Relaxed structures from a DFT study of these cases:
- a 2-atom Ni cluster on Si(111), with one CH3 on each top Si atom
- a single Ni adatom on Si(111), with one CH3 on each top Si atom
- a 3-atom Ni cluster on Si(111), with one CH3 on each top Si atom
- a 4-atom Ni cluster on Si(111), with one CH3 on each top Si atom
- a 5-atom Ni cluster on Si(111), with one CH3 on each top Si atom
- a 6-atom Ni cluster on Si(111), with one CH3 on each top Si atom

They can include metastable forms and reference structures, such as a clean host or a free molecule. Learned potentials proposed many of the starting structures, and made any amorphous part.

A slab (C9H36NiSi54), relaxed in r2SCAN+rVV10 with the first 27 atoms held:
100
Lattice="11.531 0 0 -5.7655 9.9861 0 0 0 29.4" pbc="T T F"
H 1.919 1.111 2
H 5.762 1.111 2
H 9.606 1.111 2
H -0.003 4.44 2
H 3.841 4.44 2
H 7.684 4.44 2
H -1.925 7.769 2
H 1.919 7.769 2
H 5.762 7.769 2
Si 1.919 1.111 3.496
Si 5.762 1.111 3.496
Si 9.606 1.111 3.496
Si -0.003 4.44 3.496
Si 3.841 4.44 3.496
Si 7.684 4.44 3.496
Si -1.925 7.769 3.496
Si 1.919 7.769 3.496
Si 5.762 7.769 3.496
Si 3.841 0.002 4.28
Si 7.684 0.002 4.28
Si 11.528 0.002 4.28
Si 1.919 3.33 4.28
Si 5.762 3.33 4.28
Si 9.606 3.33 4.28
Si -0.003 6.659 4.28
Si 3.841 6.659 4.28
Si 7.684 6.659 4.28
Si 3.843 0.006 6.625
Si 7.685 0.001 6.628
Si 11.527 0.004 6.625
Si 1.919 3.329 6.628
Si 5.76 3.326 6.625
Si 9.61 3.325 6.625
Si 0.002 6.658 6.625
Si 3.836 6.657 6.625
Si 7.686 6.658 6.643
Si 0.001 2.221 7.418
Si 3.838 2.222 7.418
Si 7.685 2.223 7.404
Si -1.911 5.54 7.408
Si 1.919 5.545 7.418
Si 5.751 5.542 7.408
Si -3.846 8.891 7.408
Si -0.005 8.877 7.404
Si 3.844 8.875 7.404
Si 7.688 2.228 9.748
Si -0.009 8.874 9.748
Si 3.851 8.87 9.748
Si -0.005 2.22 9.771
Si 3.845 2.217 9.77
Si -1.87 5.518 9.761
Si 5.709 5.516 9.761
Si 1.92 5.552 9.77
Ni 7.684 6.659 9.843
Si -3.845 8.941 9.761
Si 5.773 1.107 10.54
Si 9.602 1.104 10.54
Si 1.92 7.776 10.54
Si 1.92 1.134 10.585
Si 0.018 4.429 10.586
Si 3.822 4.426 10.585
Si 7.691 4.418 10.587
Si -1.908 7.784 10.587
Si 5.746 7.771 10.589
C 5.77 1.113 12.446
C 9.607 1.101 12.446
C 1.913 7.771 12.446
C 1.926 1.117 12.487
C 0 4.429 12.487
C 3.831 4.44 12.487
C 7.687 4.388 12.493
C -1.881 7.794 12.493
C 5.718 7.79 12.495
H 6.385 0.304 12.843
H 10.223 0.289 12.833
H 4.758 0.986 12.834
H 8.597 0.974 12.839
H 10.003 2.04 12.836
H 6.163 2.055 12.833
H 2.525 6.956 12.836
H 0.899 7.643 12.829
H 2.307 8.708 12.843
H 2.537 0.296 12.864
H 0.915 0.996 12.879
H 2.333 2.049 12.884
H 8.214 3.514 12.881
H 0.603 3.609 12.882
H 4.44 3.625 12.881
H -1.018 4.309 12.863
H 2.819 4.327 12.881
H 6.666 4.364 12.879
H 8.17 5.284 12.888
H 0.4 5.364 12.883
H 4.236 5.38 12.865
H -1.349 6.923 12.88
H 6.254 6.926 12.891
H -2.899 7.763 12.886
H 4.697 7.766 12.879
H -1.391 8.688 12.882
H 6.202 8.688 12.884

A slab (C9H36NiSi54), relaxed in r2SCAN+rVV10 with the first 27 atoms held:
100
Lattice="11.531 0 0 -5.7655 9.9861 0 0 0 29.4" pbc="T T F"
H 1.919 1.111 2
H 5.762 1.111 2
H 9.606 1.111 2
H -0.003 4.44 2
H 3.841 4.44 2
H 7.684 4.44 2
H -1.925 7.769 2
H 1.919 7.769 2
H 5.762 7.769 2
Si 1.919 1.111 3.496
Si 5.762 1.111 3.496
Si 9.606 1.111 3.496
Si -0.003 4.44 3.496
Si 3.841 4.44 3.496
Si 7.684 4.44 3.496
Si -1.925 7.769 3.496
Si 1.919 7.769 3.496
Si 5.762 7.769 3.496
Si 3.841 0.002 4.28
Si 7.684 0.002 4.28
Si 11.528 0.002 4.28
Si 1.919 3.33 4.28
Si 5.762 3.33 4.28
Si 9.606 3.33 4.28
Si -0.003 6.659 4.28
Si 3.841 6.659 4.28
Si 7.684 6.659 4.28
Si 3.837 0.007 6.625
Si 7.685 0.006 6.626
Si 11.527 0.002 6.629
Si 1.92 3.327 6.626
Si 5.761 3.331 6.629
Si 9.601 3.327 6.625
Si -0.004 6.659 6.645
Si 3.845 6.659 6.625
Si 7.679 6.66 6.626
Si -0.005 2.224 7.407
Si 3.842 2.223 7.42
Si 7.679 2.223 7.419
Si -1.938 5.543 7.411
Si 1.931 5.543 7.41
Si 5.762 5.547 7.42
Si -3.845 8.878 7.407
Si -0.005 8.893 7.41
Si 3.837 8.877 7.407
Si -0.007 2.23 9.75
Si 3.836 2.219 9.773
Si 7.685 2.221 9.772
Si -1.981 5.519 9.764
Si 1.972 5.519 9.763
Si 5.76 5.554 9.773
Ni -0.007 6.661 9.836
Si -3.839 8.876 9.752
Si -0.003 8.943 9.763
Si 3.833 8.874 9.75
Si 1.91 1.11 10.543
Si 9.61 1.107 10.544
Si 5.763 7.778 10.543
Si 5.762 1.135 10.588
Si -0.009 4.42 10.588
Si 3.86 4.428 10.588
Si 7.662 4.428 10.587
Si -1.939 7.784 10.589
Si 1.939 7.775 10.588
C 1.908 1.123 12.45
C 9.599 1.105 12.45
C 5.767 7.775 12.449
C 5.75 1.118 12.49
C -0.007 4.395 12.494
C 3.85 4.447 12.49
C 7.68 4.428 12.489
C -1.969 7.794 12.496
C 1.958 7.791 12.494
H 8.953 0.314 12.834
H 10.602 0.947 12.849
H 2.919 0.994 12.841
H 1.52 2.069 12.83
H 9.231 2.057 12.836
H 5.134 6.976 12.841
H 6.777 7.625 12.836
H 5.394 8.722 12.843
H 1.288 0.319 12.851
H 5.125 0.306 12.865
H 6.757 0.984 12.886
H 5.354 2.056 12.884
H -0.525 3.518 12.885
H 7.077 3.609 12.885
H 3.216 3.652 12.888
H 4.858 4.307 12.884
H 8.697 4.308 12.866
H 1.013 4.385 12.883
H -0.501 5.287 12.883
H 3.473 5.401 12.862
H 7.281 5.363 12.883
H -2.525 6.938 12.883
H 1.445 6.911 12.887
H -0.953 7.738 12.892
H 2.978 7.796 12.885
H -2.438 8.701 12.882
H 1.445 8.673 12.881

A slab (C9H36NiSi54), relaxed in PBEsol with the first 27 atoms held:
100
Lattice="11.531 0 0 -5.7655 9.9861 0 0 0 29.4" pbc="T T F"
H 1.919 1.111 2
H 5.762 1.111 2
H 9.606 1.111 2
H -0.003 4.44 2
H 3.841 4.44 2
H 7.684 4.44 2
H -1.925 7.769 2
H 1.919 7.769 2
H 5.762 7.769 2
Si 1.919 1.111 3.496
Si 5.762 1.111 3.496
Si 9.606 1.111 3.496
Si -0.003 4.44 3.496
Si 3.841 4.44 3.496
Si 7.684 4.44 3.496
Si -1.925 7.769 3.496
Si 1.919 7.769 3.496
Si 5.762 7.769 3.496
Si 3.841 0.002 4.28
Si 7.684 0.002 4.28
Si 11.528 0.002 4.28
Si 1.919 3.33 4.28
Si 5.762 3.33 4.28
Si 9.606 3.33 4.28
Si -0.003 6.659 4.28
Si 3.841 6.659 4.28
Si 7.684 6.659 4.28
Si 3.844 0.006 6.622
Si 7.684 0.002 6.625
Si 11.525 0.005 6.623
Si 1.919 3.33 6.626
Si 5.761 3.326 6.623
Si 9.609 3.325 6.622
Si 0.002 6.66 6.623
Si 3.835 6.659 6.622
Si 7.684 6.659 6.648
Si 0 2.222 7.413
Si 3.838 2.223 7.413
Si 7.685 2.222 7.401
Si -1.911 5.541 7.403
Si 1.918 5.546 7.413
Si 5.749 5.542 7.403
Si -3.846 8.894 7.403
Si -0.005 8.878 7.4
Si 3.842 8.877 7.4
Si 7.686 2.232 9.742
Ni 7.685 6.659 9.725
Si -0.013 8.873 9.742
Si 3.85 8.871 9.742
Si -0.008 2.219 9.764
Si 3.846 2.216 9.764
Si -1.863 5.514 9.75
Si 5.702 5.514 9.75
Si 1.92 5.555 9.764
Si -3.847 8.948 9.75
Si 5.773 1.107 10.534
Si 9.598 1.105 10.534
Si 1.918 7.779 10.534
Si 1.918 1.14 10.58
Si 0.023 4.426 10.58
Si 3.816 4.424 10.58
Si 7.69 4.431 10.566
Si -1.919 7.777 10.565
Si 5.753 7.768 10.565
C 5.772 1.116 12.44
C 9.606 1.1 12.44
C 1.91 7.774 12.44
C 1.925 1.118 12.481
C 0 4.43 12.481
C 3.831 4.442 12.481
C 7.689 4.407 12.471
C -1.899 7.789 12.471
C 5.731 7.781 12.471
H 6.424 0.323 12.838
H 10.261 0.304 12.826
H 4.756 0.949 12.832
H 8.592 0.932 12.837
H 6.133 2.082 12.826
H 9.97 2.063 12.832
H 2.56 6.976 12.832
H 0.892 7.605 12.825
H 2.271 8.735 12.838
H 2.576 0.313 12.857
H 0.91 0.953 12.875
H 2.299 2.074 12.881
H 8.253 3.543 12.856
H 0.64 3.629 12.881
H 4.481 3.645 12.876
H -1.023 4.269 12.856
H 2.816 4.288 12.88
H 6.662 4.345 12.864
H 8.148 5.326 12.867
H 0.364 5.391 12.876
H 4.203 5.408 12.857
H -1.331 6.931 12.864
H 6.3 6.925 12.867
H -2.924 7.726 12.867
H 4.701 7.721 12.855
H -1.434 8.71 12.856
H 6.189 8.702 12.864

A slab (C9H36NiSi54), relaxed in rev-vdW-DF2 with the first 27 atoms held:
100
Lattice="11.531 0 0 -5.7655 9.9861 0 0 0 29.4" pbc="T T F"
H 1.919 1.111 2
H 5.762 1.111 2
H 9.606 1.111 2
H -0.003 4.44 2
H 3.841 4.44 2
H 7.684 4.44 2
H -1.925 7.769 2
H 1.919 7.769 2
H 5.762 7.769 2
Si 1.919 1.111 3.496
Si 5.762 1.111 3.496
Si 9.606 1.111 3.496
Si -0.003 4.44 3.496
Si 3.841 4.44 3.496
Si 7.684 4.44 3.496
Si -1.925 7.769 3.496
Si 1.919 7.769 3.496
Si 5.762 7.769 3.496
Si 3.841 0.002 4.28
Si 7.684 0.002 4.28
Si 11.528 0.002 4.28
Si 1.919 3.33 4.28
Si 5.762 3.33 4.28
Si 9.606 3.33 4.28
Si -0.003 6.659 4.28
Si 3.841 6.659 4.28
Si 7.684 6.659 4.28
Si 3.843 0.007 6.634
Si 7.684 0.002 6.637
Si 11.525 0.006 6.634
Si 1.919 3.33 6.638
Si 5.76 3.326 6.634
Si 9.609 3.325 6.634
Si 0.002 6.66 6.634
Si 3.835 6.659 6.634
Si 7.684 6.659 6.658
Si 0 2.222 7.437
Si 3.838 2.223 7.437
Si 7.685 2.223 7.423
Si -1.911 5.541 7.428
Si 1.918 5.546 7.436
Si 5.748 5.542 7.428
Si -3.847 8.894 7.428
Si -0.006 8.878 7.423
Si 3.842 8.877 7.423
Si -0.007 2.22 9.798
Si 3.844 2.218 9.798
Si 7.686 2.229 9.775
Si -1.86 5.513 9.787
Si 5.699 5.512 9.788
Si 1.92 5.554 9.798
Ni 7.685 6.659 9.815
Si -0.01 8.876 9.775
Si 3.846 8.873 9.775
Si -3.847 8.953 9.788
Si 1.918 1.142 10.622
Si 5.771 1.108 10.575
Si 9.599 1.105 10.575
Si 0.024 4.426 10.622
Si 3.815 4.424 10.622
Si 7.69 4.419 10.614
Si -1.909 7.784 10.614
Si 1.917 7.778 10.574
Si 5.742 7.775 10.614
C 1.925 1.118 12.534
C 5.769 1.117 12.491
C 9.607 1.102 12.491
C -0.001 4.43 12.533
C 3.83 4.442 12.533
C 7.687 4.399 12.531
C -1.893 7.792 12.53
C 1.909 7.772 12.491
C 5.724 7.786 12.53
H 2.562 0.305 12.91
H 6.41 0.32 12.891
H 10.251 0.301 12.878
H 8.594 0.946 12.89
H 0.91 0.969 12.929
H 4.753 0.963 12.882
H 2.312 2.066 12.935
H 6.139 2.077 12.878
H 9.981 2.058 12.883
H 8.234 3.53 12.922
H 0.626 3.621 12.935
H 4.466 3.638 12.93
H -1.024 4.284 12.909
H 2.816 4.304 12.933
H 6.66 4.357 12.922
H 8.159 5.311 12.925
H 0.376 5.383 12.93
H 4.215 5.4 12.91
H -1.343 6.925 12.923
H 6.279 6.923 12.925
H 2.548 6.969 12.884
H 0.892 7.615 12.877
H -2.918 7.745 12.924
H 4.697 7.744 12.92
H -1.415 8.702 12.922
H 2.28 8.726 12.891
H 6.198 8.697 12.923

A slab (C9H36Ni2Si54), relaxed in r2SCAN+rVV10 with the first 27 atoms held:
101
Lattice="11.531 0 0 -5.7655 9.9861 0 0 0 29.4" pbc="T T F"
H 1.919 1.111 2
H 5.762 1.111 2
H 9.606 1.111 2
H -0.003 4.44 2
H 3.841 4.44 2
H 7.684 4.44 2
H -1.925 7.769 2
H 1.919 7.769 2
H 5.762 7.769 2
Si 1.919 1.111 3.496
Si 5.762 1.111 3.496
Si 9.606 1.111 3.496
Si -0.003 4.44 3.496
Si 3.841 4.44 3.496
Si 7.684 4.44 3.496
Si -1.925 7.769 3.496
Si 1.919 7.769 3.496
Si 5.762 7.769 3.496
Si 3.841 0.002 4.28
Si 7.684 0.002 4.28
Si 11.528 0.002 4.28
Si 1.919 3.33 4.28
Si 5.762 3.33 4.28
Si 9.606 3.33 4.28
Si -0.003 6.659 4.28
Si 3.841 6.659 4.28
Si 7.684 6.659 4.28
Si 3.845 0.003 6.626
Si 7.68 0.007 6.636
Si 11.518 0.011 6.622
Si -1.926 3.335 6.628
Si 1.92 3.329 6.628
Si 5.761 3.321 6.627
Si -0.009 6.661 6.627
Si 3.826 6.662 6.621
Si 7.667 6.664 6.646
Si -0.002 2.226 7.414
Si 3.839 2.218 7.419
Si 7.689 2.23 7.425
Si 1.912 5.547 7.412
Si 5.733 5.538 7.401
Si -1.929 5.552 7.412
Si -3.854 8.901 7.4
Si -0.006 8.876 7.421
Si 3.839 8.879 7.408
Si -1.82 5.482 9.742
Si 5.695 5.512 9.749
Si -3.845 8.944 9.747
Si 0.018 2.199 9.764
Si 3.86 2.204 9.771
Si 7.702 2.232 9.778
Si 1.939 5.543 9.76
Ni 7.65 6.67 9.75
Si 0.004 8.861 9.772
Si 3.855 8.871 9.752
Si 9.622 1.102 10.548
Si 1.935 7.761 10.547
Si 1.935 1.122 10.58
Si 5.787 1.101 10.556
Si 0.061 4.399 10.564
Si 3.823 4.412 10.577
Si 7.669 4.436 10.579
Si -1.913 7.777 10.564
Si 5.755 7.771 10.576
Ni -2.65 5.982 11.793
C 1.911 1.089 12.485
C 5.794 1.143 12.461
C 9.665 1.08 12.453
C 0.031 4.424 12.469
C 3.762 4.392 12.477
C 7.61 4.403 12.542
C 5.732 7.732 12.483
C 1.943 7.766 12.455
C -1.858 7.873 12.524
H 1.348 0.227 12.847
H 10.673 0.862 12.809
H 5.524 2.137 12.822
H 3.094 3.6 12.82
H -0.255 5.414 12.833
H 5.159 6.875 12.843
H 2.952 7.617 12.842
H -0.827 8.043 12.833
H 1.573 8.716 12.843
H 8.993 0.321 12.859
H 5.086 0.428 12.881
H 6.785 0.907 12.853
H 2.923 1.03 12.89
H 1.439 1.987 12.884
H 9.374 2.046 12.867
H 7.755 3.37 12.857
H -0.69 3.703 12.857
H 1.011 4.188 12.886
H 4.743 4.197 12.91
H 6.649 4.756 12.91
H 3.395 5.341 12.872
H 1.309 6.971 12.852
H 6.75 7.629 12.867
H 5.289 8.634 12.907
H -2.478 8.707 12.854
H 8.374 4.964 13.171
H -2.2 7.015 13.186

A slab (C9H36Ni2Si54), relaxed in r2SCAN+rVV10 with the first 27 atoms held:
101
Lattice="11.531 0 0 -5.7655 9.9861 0 0 0 29.4" pbc="T T F"
H 1.919 1.111 2
H 5.762 1.111 2
H 9.606 1.111 2
H -0.003 4.44 2
H 3.841 4.44 2
H 7.684 4.44 2
H -1.925 7.769 2
H 1.919 7.769 2
H 5.762 7.769 2
Si 1.919 1.111 3.496
Si 5.762 1.111 3.496
Si 9.606 1.111 3.496
Si -0.003 4.44 3.496
Si 3.841 4.44 3.496
Si 7.684 4.44 3.496
Si -1.925 7.769 3.496
Si 1.919 7.769 3.496
Si 5.762 7.769 3.496
Si 3.841 0.002 4.28
Si 7.684 0.002 4.28
Si 11.528 0.002 4.28
Si 1.919 3.33 4.28
Si 5.762 3.33 4.28
Si 9.606 3.33 4.28
Si -0.003 6.659 4.28
Si 3.841 6.659 4.28
Si 7.684 6.659 4.28
Si 1.92 3.332 6.627
Si 5.759 3.316 6.62
Si 9.61 3.316 6.62
Si 7.682 6.641 6.644
Si 0.002 6.661 6.625
Si 3.835 6.662 6.625
Si -5.764 9.984 6.626
Si -1.924 9.982 6.626
Si 1.923 9.98 6.635
Si 0.004 2.22 7.411
Si 3.837 2.216 7.409
Si 7.685 2.218 7.405
Si -1.908 5.531 7.399
Si 1.918 5.549 7.416
Si 5.741 5.53 7.401
Si -3.845 8.873 7.407
Si -0.006 8.876 7.42
Si 3.854 8.876 7.423
Si 7.688 2.236 9.75
Si -1.867 5.52 9.746
Si 5.701 5.51 9.748
Si -3.84 9.004 9.737
Si 3.849 2.239 9.757
Si -0.01 2.252 9.76
Si 1.919 5.574 9.768
Ni 7.68 6.628 9.774
Si -0.008 8.89 9.771
Si 3.87 8.888 9.776
Si 5.768 1.126 10.544
Si 9.61 1.129 10.544
Si 1.917 1.187 10.559
Si 3.812 4.436 10.573
Si 7.686 4.428 10.577
Si 0.017 4.451 10.578
Si -1.91 7.779 10.565
Si 1.932 7.795 10.551
Si 5.758 7.753 10.587
Ni -3.839 8.061 11.801
C 9.614 1.174 12.45
C 5.773 1.128 12.451
C 1.922 1.151 12.464
C -0.021 4.445 12.482
C 3.768 4.398 12.474
C 7.643 4.42 12.483
C -1.804 7.771 12.525
C 1.968 7.778 12.457
C 5.699 7.723 12.552
H 6.414 0.334 12.84
H 2.623 0.397 12.833
H 4.767 0.971 12.845
H 6.143 2.077 12.841
H 9.939 2.152 12.808
H 2.747 4.237 12.822
H 6.615 4.346 12.843
H -1.048 4.374 12.845
H -1.395 6.814 12.848
H 2.684 7.04 12.821
H -1.137 8.575 12.837
H 2.267 8.752 12.849
H 10.299 0.431 12.861
H 0.932 0.908 12.853
H 8.619 0.981 12.854
H 2.225 2.114 12.878
H 0.533 3.594 12.881
H 4.392 3.595 12.87
H 8.207 3.586 12.904
H 4.11 5.34 12.901
H 0.421 5.356 12.887
H 8.059 5.354 12.87
H 5.559 6.711 12.928
H 0.99 7.533 12.873
H 4.853 8.338 12.857
H -2.717 7.901 13.187
H 6.55 8.143 13.179

A slab (C9H36Ni2Si54), relaxed in PBEsol with the first 27 atoms held:
101
Lattice="11.531 0 0 -5.7655 9.9861 0 0 0 29.4" pbc="T T F"
H 1.919 1.111 2
H 5.762 1.111 2
H 9.606 1.111 2
H -0.003 4.44 2
H 3.841 4.44 2
H 7.684 4.44 2
H -1.925 7.769 2
H 1.919 7.769 2
H 5.762 7.769 2
Si 1.919 1.111 3.496
Si 5.762 1.111 3.496
Si 9.606 1.111 3.496
Si -0.003 4.44 3.496
Si 3.841 4.44 3.496
Si 7.684 4.44 3.496
Si -1.925 7.769 3.496
Si 1.919 7.769 3.496
Si 5.762 7.769 3.496
Si 3.841 0.002 4.28
Si 7.684 0.002 4.28
Si 11.528 0.002 4.28
Si 1.919 3.33 4.28
Si 5.762 3.33 4.28
Si 9.606 3.33 4.28
Si -0.003 6.659 4.28
Si 3.841 6.659 4.28
Si 7.684 6.659 4.28
Si 3.846 0.002 6.623
Si 7.681 0.007 6.631
Si 11.517 0.012 6.618
Si -1.926 3.336 6.625
Si 1.922 3.328 6.625
Si 5.763 3.32 6.624
Si -0.008 6.661 6.624
Si 3.825 6.662 6.618
Si 7.667 6.665 6.65
Si -0.002 2.227 7.407
Si 3.841 2.217 7.413
Si 7.691 2.228 7.417
Si 1.912 5.545 7.405
Si 5.732 5.537 7.396
Si -1.928 5.553 7.408
Si -3.855 8.902 7.395
Si -0.003 8.875 7.412
Si 3.839 8.878 7.399
Si -1.808 5.479 9.736
Si 5.695 5.508 9.738
Ni 7.66 6.667 9.659
Si -3.846 8.949 9.737
Si 3.861 8.868 9.741
Si 0.019 2.199 9.754
Si 3.866 2.201 9.764
Si 7.707 2.23 9.767
Si 1.944 5.543 9.751
Si 0.012 8.859 9.759
Si 5.793 1.098 10.547
Si 9.625 1.098 10.539
Si 7.677 4.441 10.55
Si -1.914 7.777 10.531
Si 1.941 7.76 10.539
Si 1.937 1.128 10.575
Si 0.07 4.396 10.563
Si 3.824 4.407 10.571
Si 5.765 7.764 10.555
Ni -2.686 6.012 11.784
C 9.662 1.067 12.445
C 1.944 7.75 12.445
C 1.91 1.093 12.479
C 5.808 1.129 12.453
C 0.036 4.416 12.465
C 3.775 4.39 12.473
C 7.642 4.418 12.508
C 5.74 7.728 12.46
C -1.87 7.86 12.49
H 1.326 0.231 12.841
H 8.956 0.32 12.842
H 10.671 0.809 12.803
H 6.801 0.851 12.838
H 5.574 2.139 12.824
H 7.885 3.392 12.823
H 3.089 3.603 12.825
H -0.677 3.67 12.848
H -0.282 5.407 12.83
H 5.152 6.87 12.826
H 1.285 6.957 12.833
H 2.96 7.572 12.833
H 6.768 7.608 12.844
H -0.825 8.019 12.797
H -2.484 8.71 12.824
H 1.592 8.715 12.845
H 5.069 0.426 12.87
H 2.929 1.015 12.89
H 1.446 2.007 12.883
H 9.401 2.05 12.868
H 1.032 4.198 12.885
H 4.766 4.172 12.902
H 6.643 4.683 12.885
H 3.427 5.354 12.875
H 5.308 8.646 12.888
H 8.359 5.049 13.159
H -2.219 6.998 13.172

A slab (C9H36Ni2Si54), relaxed in rev-vdW-DF2 with the first 27 atoms held:
101
Lattice="11.531 0 0 -5.7655 9.9861 0 0 0 29.4" pbc="T T F"
H 1.919 1.111 2
H 5.762 1.111 2
H 9.606 1.111 2
H -0.003 4.44 2
H 3.841 4.44 2
H 7.684 4.44 2
H -1.925 7.769 2
H 1.919 7.769 2
H 5.762 7.769 2
Si 1.919 1.111 3.496
Si 5.762 1.111 3.496
Si 9.606 1.111 3.496
Si -0.003 4.44 3.496
Si 3.841 4.44 3.496
Si 7.684 4.44 3.496
Si -1.925 7.769 3.496
Si 1.919 7.769 3.496
Si 5.762 7.769 3.496
Si 3.841 0.002 4.28
Si 7.684 0.002 4.28
Si 11.528 0.002 4.28
Si 1.919 3.33 4.28
Si 5.762 3.33 4.28
Si 9.606 3.33 4.28
Si -0.003 6.659 4.28
Si 3.841 6.659 4.28
Si 7.684 6.659 4.28
Si 3.845 0.003 6.634
Si 7.68 0.008 6.644
Si 11.517 0.012 6.629
Si -1.926 3.337 6.636
Si 1.921 3.329 6.637
Si 5.762 3.321 6.635
Si -0.009 6.661 6.636
Si 3.825 6.662 6.629
Si 7.666 6.665 6.659
Si -0.002 2.227 7.429
Si 3.84 2.217 7.436
Si 7.69 2.231 7.441
Si 1.911 5.547 7.428
Si 5.731 5.537 7.419
Si -1.929 5.553 7.431
Si -3.854 8.903 7.417
Si -0.006 8.876 7.437
Si 3.839 8.878 7.423
Si 0.018 2.198 9.787
Si 3.862 2.204 9.797
Si 7.705 2.231 9.802
Si -1.812 5.481 9.77
Si 1.94 5.543 9.784
Si 5.689 5.509 9.774
Ni 7.652 6.67 9.77
Si 0.008 8.862 9.796
Si 3.855 8.87 9.775
Si -3.846 8.951 9.771
Si 1.936 1.127 10.616
Si 5.79 1.101 10.587
Si 9.623 1.1 10.579
Si 0.065 4.395 10.6
Si 3.819 4.409 10.613
Si 7.669 4.432 10.613
Si -1.91 7.783 10.597
Si 1.936 7.761 10.579
Si 5.752 7.773 10.61
Ni -2.652 5.987 11.851
C 1.913 1.091 12.529
C 5.797 1.148 12.503
C 9.667 1.077 12.495
C 0.04 4.41 12.514
C 3.761 4.394 12.523
C 5.733 7.735 12.526
C 1.941 7.76 12.497
C 7.609 4.392 12.585
C -1.856 7.893 12.568
H 1.351 0.218 12.893
H 8.985 0.316 12.901
H 5.08 0.43 12.926
H 6.793 0.903 12.897
H 10.68 0.851 12.854
H 2.933 1.037 12.938
H 1.432 1.992 12.934
H 5.53 2.15 12.867
H 9.379 2.051 12.913
H 7.784 3.353 12.892
H 3.088 3.598 12.872
H -0.683 3.679 12.903
H 1.029 4.173 12.931
H -0.252 5.404 12.887
H 3.394 5.35 12.921
H 5.166 6.865 12.89
H 1.299 6.96 12.892
H 2.956 7.604 12.888
H 6.761 7.641 12.91
H -0.816 8.079 12.866
H -2.486 8.732 12.89
H 1.572 8.717 12.891
H 4.75 4.195 12.958
H 6.628 4.716 12.952
H 5.279 8.639 12.955
H 8.355 4.971 13.233
H -2.183 7.037 13.249

A slab (C9H36Ni3Si54), relaxed in r2SCAN+rVV10 with the first 27 atoms held:
102
Lattice="11.531 0 0 -5.7655 9.9861 0 0 0 29.4" pbc="T T F"
H 1.919 1.111 2
H 5.762 1.111 2
H 9.606 1.111 2
H -0.003 4.44 2
H 3.841 4.44 2
H 7.684 4.44 2
H -1.925 7.769 2
H 1.919 7.769 2
H 5.762 7.769 2
Si 1.919 1.111 3.496
Si 5.762 1.111 3.496
Si 9.606 1.111 3.496
Si -0.003 4.44 3.496
Si 3.841 4.44 3.496
Si 7.684 4.44 3.496
Si -1.925 7.769 3.496
Si 1.919 7.769 3.496
Si 5.762 7.769 3.496
Si 3.841 0.002 4.28
Si 7.684 0.002 4.28
Si 11.528 0.002 4.28
Si 1.919 3.33 4.28
Si 5.762 3.33 4.28
Si 9.606 3.33 4.28
Si -0.003 6.659 4.28
Si 3.841 6.659 4.28
Si 7.684 6.659 4.28
Si 3.832 0.058 6.642
Si 5.709 3.311 6.642
Si 9.566 3.333 6.631
Si 1.777 3.411 6.597
Si 3.852 6.647 6.628
Si -0.024 6.693 6.631
Si 7.684 6.66 6.624
Si -5.754 9.983 6.628
Si 1.968 9.959 6.621
Si 3.662 2.325 7.326
Si -0.057 2.207 7.427
Si 7.679 2.171 7.43
Si 5.771 5.538 7.416
Si -1.933 5.555 7.409
Si 1.903 5.601 7.428
Si -3.832 8.878 7.415
Si 0.037 8.908 7.431
Si 3.881 8.854 7.435
Ni 5.487 1.272 8.083
Si 3.767 2.264 9.686
Si -1.901 5.536 9.749
Ni 3.942 0.017 9.806
Si 7.798 2.137 9.788
Si 0.054 2.195 9.775
Ni 5.8 3.241 9.8
Si 1.968 5.512 9.777
Si 5.806 5.566 9.767
Si -3.835 8.831 9.767
Si 0.129 8.822 9.789
Si 3.908 8.841 9.793
Si 0.026 4.421 10.546
Si 1.943 1.064 10.613
Si 9.7 1.062 10.607
Si 3.888 4.435 10.616
Si 7.744 4.405 10.584
Si -1.853 7.735 10.585
Si 2.01 7.711 10.607
Si 5.819 7.737 10.619
Si 5.846 1.069 10.663
C 1.91 1.103 12.514
C 9.648 1.064 12.509
C 0.013 4.416 12.452
C 7.747 4.443 12.49
C 3.849 4.454 12.518
C -1.892 7.716 12.491
C 1.971 7.734 12.508
C 5.82 7.743 12.516
C 5.777 1.108 12.569
H 0.643 3.615 12.841
H -0.998 4.266 12.836
H 0.387 5.361 12.85
H 2.462 0.255 12.923
H 10.252 0.254 12.92
H 8.623 0.931 12.86
H 0.889 1.069 12.897
H 4.747 1.204 12.917
H 2.378 2.017 12.886
H 10.025 2.006 12.91
H 4.394 3.596 12.914
H 8.285 3.584 12.894
H 2.825 4.416 12.894
H 6.725 4.403 12.872
H 8.222 5.348 12.871
H 4.32 5.358 12.909
H -1.35 6.858 12.89
H 2.597 6.943 12.925
H 6.428 6.928 12.91
H 0.952 7.583 12.871
H 4.806 7.63 12.903
H -2.917 7.668 12.862
H -1.436 8.625 12.887
H 2.328 8.69 12.893
H 6.223 8.684 12.896
H 6.188 0.184 12.983
H 6.352 1.949 12.96
